Relaxed surfaces of AgY2GaO5 (P31m)

Miller indices refer to the conventional cell with roughly a = 6.1 Å, c = 12.1 Å. A slab's termination, or an adsorbate's site, needn't be the most stable one. Unless it was free, the lattice is the bulk crystal's, which may come from another functional.

A (11-20) slab (12 Ag, 12 Ga, 60 O and 24 Y atoms), relaxed in r2SCAN with the first 36 atoms held:
108
Lattice="10.5039 0 0 0 11.9801 0 0 0 26.6222" pbc="T T F"
Y 3.501 2.99 11.76
Y 7.003 2.99 11.76
Y 0 3.27 11.76
O 0 5.744 11.76
O 3.501 6.149 11.76
O 7.003 6.149 11.76
Y 3.501 8.749 11.76
Y 7.003 8.749 11.76
Y 0 9.134 11.76
O 5.252 4.119 12.662
O 1.632 7.869 12.702
O 8.872 7.869 12.702
O 1.844 4.119 12.825
O 8.66 4.119 12.825
Ga 1.744 5.996 12.766
Ga 5.252 5.996 12.779
Ga 8.76 5.996 12.766
O 5.252 7.869 12.908
O 0 2.05 13.714
O 3.421 9.919 13.735
O 7.083 9.919 13.735
O 3.559 2.05 13.815
O 6.945 2.05 13.815
Ag 0 11.972 13.812
Ag 3.475 11.972 13.766
Ag 7.029 11.972 13.766
O 0 9.919 13.874
Y 1.751 2.99 14.792
Y 8.753 2.99 14.792
Y 5.252 3.27 14.792
O 5.252 5.744 14.792
O 1.751 6.149 14.792
O 8.753 6.149 14.792
Y 1.751 8.749 14.792
Y 8.753 8.749 14.792
Y 5.252 9.134 14.792
O 3.568 2.105 7.922
O 6.936 2.105 7.922
O 0 9.672 7.869
Ag 3.476 0.056 7.955
Ag 7.028 0.056 7.955
O 0 1.787 8.024
O 3.395 10 7.957
O 7.108 10 7.957
Ag 0 11.718 7.966
Y 5.252 3.256 8.742
Y 1.766 8.718 8.737
Y 8.738 8.718 8.737
Y 1.736 2.854 8.768
Y 8.768 2.854 8.768
Y 5.252 9.27 8.803
O 5.252 5.591 8.923
O 1.756 6.278 8.899
O 8.748 6.278 8.899
O 0 4.101 9.645
Ga 0 6.024 9.683
Ga 3.509 5.983 9.674
Ga 6.995 5.983 9.674
O 3.712 7.887 9.731
O 6.792 7.887 9.731
O 3.311 4.084 9.874
O 7.193 4.084 9.874
O 0 7.915 9.994
O 5.252 2.081 10.745
Ag 1.782 11.94 10.727
Ag 8.722 11.94 10.727
Ag 5.252 0.033 10.79
O 1.847 9.896 10.769
O 8.657 9.896 10.769
O 1.681 2.013 10.873
O 8.823 2.013 10.873
O 5.252 9.974 10.954
Ga 0 5.984 15.677
Ga 3.508 6.003 15.665
Ga 6.995 6.003 15.665
O 0 4.098 15.764
O 3.614 7.887 15.811
O 6.89 7.887 15.811
O 3.409 4.118 15.87
O 7.095 4.118 15.87
O 0 7.87 15.955
Ag 5.252 0.046 16.844
Ag 1.763 11.973 16.805
Ag 8.741 11.973 16.805
O 1.727 2.107 17.038
O 8.777 2.107 17.038
O 5.252 2.158 17.001
O 1.794 9.863 17.012
O 8.71 9.863 17.012
O 5.252 9.914 17.069
O 0 5.852 17.67
O 3.499 6.045 17.673
O 7.004 6.045 17.673
Y 0 3.358 17.837
Y 3.513 8.657 17.844
Y 6.991 8.657 17.844
Y 3.49 3.279 17.861
Y 7.014 3.279 17.861
Y 0 8.815 17.88
Ga 1.742 5.994 18.571
Ga 5.252 6.001 18.577
Ga 8.762 5.994 18.571
O 5.252 4.24 18.95
O 1.714 7.757 18.945
O 8.79 7.757 18.945
O 1.774 4.234 18.987
O 8.73 4.234 18.987
O 5.252 7.757 19

A (10-10) slab (6 Ag, 6 Ga, 30 O and 12 Y atoms), relaxed in r2SCAN:
54
Lattice="6.0644 0 0 0 11.9801 0 0 0 24.2406" pbc="T T F"
O 4.024 4.249 7.595
O 4 7.777 7.74
O 1.734 2.118 7.846
O 1.689 9.979 7.792
Ag 1.739 0.058 7.894
Y 0.02 3.4 7.869
Y 0.06 8.581 7.88
O 0.047 6.011 8.033
Ga 4.191 6.002 8.09
O 5.054 2.115 9.345
Y 3.038 9.122 9.342
Ag 5.195 0.002 9.385
Y 3.022 3.145 9.355
O 5.16 9.87 9.387
O 0.976 4.109 9.65
O 3.047 5.759 9.634
O 1.179 7.866 9.563
Ga 1.079 5.989 9.651
O 4.025 7.882 11.103
O 2.09 1.987 11.155
Ag 2.036 11.933 11.179
Y 0.014 2.906 11.286
O 4.135 4.056 11.328
Ga 4.067 5.965 11.282
O 0.019 6.157 11.304
Y 0.014 8.789 11.306
O 2.023 9.903 11.262
O 1.103 4.056 12.913
O 3.051 6.157 12.937
Y 3.046 8.789 12.935
Y 3.046 2.906 12.955
Ga 1.034 5.965 12.958
O 5.055 9.903 12.978
O 5.122 1.987 13.086
O 0.992 7.882 13.137
Ag 5.068 11.933 13.061
O 4.008 4.109 14.591
O 0.014 5.759 14.607
Ga 4.111 5.989 14.589
O 4.211 7.866 14.678
Ag 2.163 0.002 14.855
O 2.021 2.115 14.895
Y 6.054 3.145 14.885
Y 0.006 9.122 14.898
O 2.128 9.87 14.854
Ga 1.159 6.002 16.151
O 3.079 6.011 16.207
Ag 4.771 0.058 16.346
O 4.766 2.118 16.395
Y 3.052 3.4 16.372
Y 3.093 8.581 16.36
O 4.721 9.979 16.449
O 0.967 7.777 16.5
O 0.992 4.249 16.645
